Relaxed surfaces of Mn2BiRh3 (P4/nmm)

Miller indices refer to the conventional cell with roughly a = 4.4 Å, c = 9.6 Å. A slab's termination, or an adsorbate's site, needn't be the most stable one. Unless it was free, the lattice is the bulk crystal's, which may come from another functional.

A (113) slab (10 Bi, 20 Mn and 30 Rh atoms, net moment 96.8 μB), relaxed in r2SCAN:
60
Lattice="6.2878 0 0 3.1439 13.3808 0 0 0 23.52" pbc="T T F"
Bi 4.716 3.299 6.878
Bi 4.716 7.866 7.023
Mn 1.572 3.373 7.267
Mn 4.716 12.233 7.312
Rh 3.221 1.045 7.445
Rh 6.211 1.045 7.445
Mn 7.86 7.853 7.372
Mn 7.86 12.21 7.369
Rh 3.25 5.575 7.511
Rh 6.182 5.575 7.51
Rh 3.14 10.046 7.547
Rh 6.292 10.046 7.547
Bi 1.572 1.128 9.504
Mn 4.716 1.087 9.499
Rh 3.187 3.375 9.501
Rh 6.244 3.375 9.501
Mn 7.86 10.004 9.544
Rh 3.152 12.225 9.526
Rh 6.28 12.225 9.526
Bi 1.572 5.65 9.562
Mn 4.716 5.678 9.624
Rh 3.191 7.88 9.573
Rh 6.241 7.88 9.573
Mn 4.716 10.061 9.571
Rh 3.147 10.012 11.709
Rh 6.285 10.012 11.709
Mn 4.716 12.224 11.73
Bi 7.86 12.259 11.743
Rh 3.136 1.15 11.76
Rh 6.295 1.151 11.76
Bi 4.716 3.423 11.777
Mn 1.572 3.458 11.79
Rh 3.141 5.67 11.811
Rh 6.29 5.67 11.811
Mn 4.716 7.819 11.752
Mn 7.86 7.862 11.768
Mn 1.572 5.621 13.949
Rh 3.097 7.801 13.947
Rh 6.335 7.802 13.947
Mn 7.86 10.003 13.896
Bi 1.572 1.173 14.016
Mn 4.715 1.213 14.021
Rh 3.136 3.456 13.994
Rh 6.295 3.456 13.994
Mn 4.716 5.677 13.976
Bi 4.716 10.031 13.958
Rh 3.101 12.306 14.019
Rh 6.331 12.306 14.019
Rh 3.147 5.636 15.973
Rh 6.284 5.635 15.973
Rh 3.038 10.106 16.009
Rh 6.393 10.106 16.01
Rh 3.22 1.256 16.075
Rh 6.211 1.256 16.075
Mn 4.716 7.829 16.148
Mn 1.572 3.448 16.208
Mn 4.716 3.471 16.151
Mn 4.716 12.308 16.253
Bi 7.859 7.815 16.497
Bi 7.86 12.383 16.642

A (001) slab (8 Bi, 16 Mn and 24 Rh atoms, net moment 78.2 μB), relaxed in r2SCAN with the first 28 atoms held:
48
Lattice="6.2878 0 0 0 6.2878 0 0 0 33.4851" pbc="T T F"
Rh 0 0 11.834
Rh 3.144 0 11.834
Rh 0 3.144 11.834
Rh 3.144 3.144 11.834
Bi 1.572 1.572 13.444
Mn 4.716 1.572 13.402
Mn 1.572 4.716 13.402
Bi 4.716 4.716 13.444
Rh 0 0 15.083
Rh 3.144 0 15.083
Rh 0 3.144 15.083
Rh 3.144 3.144 15.083
Bi 4.716 1.572 16.722
Bi 1.572 4.716 16.722
Mn 1.572 1.572 16.764
Mn 4.716 4.716 16.764
Rh 0 0 18.331
Rh 3.144 0 18.331
Rh 0 3.144 18.331
Rh 3.144 3.144 18.331
Mn 1.572 1.572 19.798
Mn 4.716 4.716 19.798
Mn 4.716 1.572 19.859
Mn 1.572 4.716 19.859
Rh 0 0 21.326
Rh 3.144 0 21.326
Rh 0 3.144 21.326
Rh 3.144 3.144 21.326
Bi 4.716 1.572 7.227
Mn 4.716 4.716 7.542
Rh 0.003 0.032 8.902
Rh 3.141 0.032 8.902
Rh 0.003 3.112 8.902
Rh 3.141 3.112 8.902
Mn 1.572 1.572 10.289
Mn 4.716 1.572 10.331
Mn 1.572 4.716 10.282
Mn 4.716 4.716 10.296
Bi 1.572 1.572 22.908
Mn 1.572 4.716 22.92
Mn 4.716 1.572 22.966
Bi 4.716 4.716 23.008
Rh 0.05 0.002 24.49
Rh 3.094 0.002 24.49
Rh 0.05 3.142 24.49
Rh 3.094 3.142 24.49
Mn 1.572 1.572 25.959
Bi 1.572 4.716 26.215

A (100) slab (6 Bi, 12 Mn and 18 Rh atoms, net moment 58.1 μB), relaxed in r2SCAN:
36
Lattice="4.4462 0 0 0 9.4915 0 0 0 25.5754" pbc="T T F"
Bi 2.223 3.126 6.927
Mn 2.223 6.383 7.201
Mn 2.223 9.468 7.299
Rh 0 1.563 7.425
Rh 0 4.645 7.435
Rh 0 7.986 7.41
Rh 2.223 1.539 9.436
Rh 2.223 4.69 9.438
Mn 0 0.047 9.485
Mn 0 3.057 9.469
Bi 0 6.346 9.472
Rh 2.223 7.987 9.497
Rh 0 1.505 11.708
Bi 2.223 3.104 11.66
Rh 0 4.741 11.709
Mn 2.223 6.417 11.66
Rh 0 7.989 11.681
Mn 2.223 9.472 11.667
Mn 0 0.019 13.909
Rh 2.223 1.503 13.894
Mn 0 3.074 13.915
Rh 2.223 4.75 13.866
Bi 0 6.388 13.915
Rh 2.223 7.986 13.867
Rh 0 1.504 16.078
Bi 2.223 3.145 16.104
Rh 0 4.801 16.137
Mn 2.223 6.435 16.106
Rh 0 7.953 16.139
Mn 2.223 9.445 16.091
Rh 2.223 4.846 18.14
Rh 2.223 1.506 18.166
Rh 2.223 7.929 18.151
Mn 0 0.024 18.277
Mn 0 3.108 18.375
Bi 0 6.366 18.648

A (102) slab (8 Bi, 16 Mn and 24 Rh atoms, net moment 78.2 μB), relaxed in r2SCAN:
48
Lattice="4.4462 0 0 0 13.0062 0 0 0 27.8637" pbc="T T F"
Rh 2.223 4.297 7.562
Mn 2.223 1.768 7.942
Mn 0 5.366 8.409
Bi 2.223 9.102 8.569
Rh 2.223 11.839 8.624
Rh 0 2.803 8.956
Bi 0 0.101 9.188
Rh 2.223 6.482 9.369
Rh 0 10.327 9.853
Mn 2.223 3.853 9.984
Mn 0 7.692 10.235
Rh 2.223 1.257 10.53
Rh 0 5.003 11.017
Mn 2.223 11.615 11.068
Rh 2.223 8.875 11.403
Mn 0 2.384 11.546
Bi 2.223 6.183 12.029
Rh 0 12.794 12.056
Bi 0 10.086 12.533
Rh 2.223 3.465 12.597
Mn 2.223 0.821 13.13
Rh 0 7.382 13.11
Mn 0 4.599 13.651
Rh 2.223 11.225 13.698
Rh 0 1.955 14.166
Mn 2.223 8.581 14.213
Mn 0 12.359 14.734
Rh 2.223 5.798 14.754
Bi 2.223 3.094 15.33
Rh 0 9.715 15.267
Rh 2.223 0.386 15.808
Bi 0 6.997 15.835
Mn 2.223 10.796 16.318
Rh 0 4.305 16.461
Mn 0 1.565 16.796
Rh 2.223 8.178 16.847
Rh 0 11.923 17.334
Mn 2.223 5.489 17.629
Mn 0 9.328 17.88
Rh 2.223 2.853 18.011
Rh 0 6.698 18.495
Bi 2.223 0.073 18.676
Rh 2.223 10.377 18.907
Rh 0 1.341 19.24
Bi 0 4.079 19.295
Mn 2.223 7.814 19.454
Mn 0 11.413 19.921
Rh 0 8.884 20.301
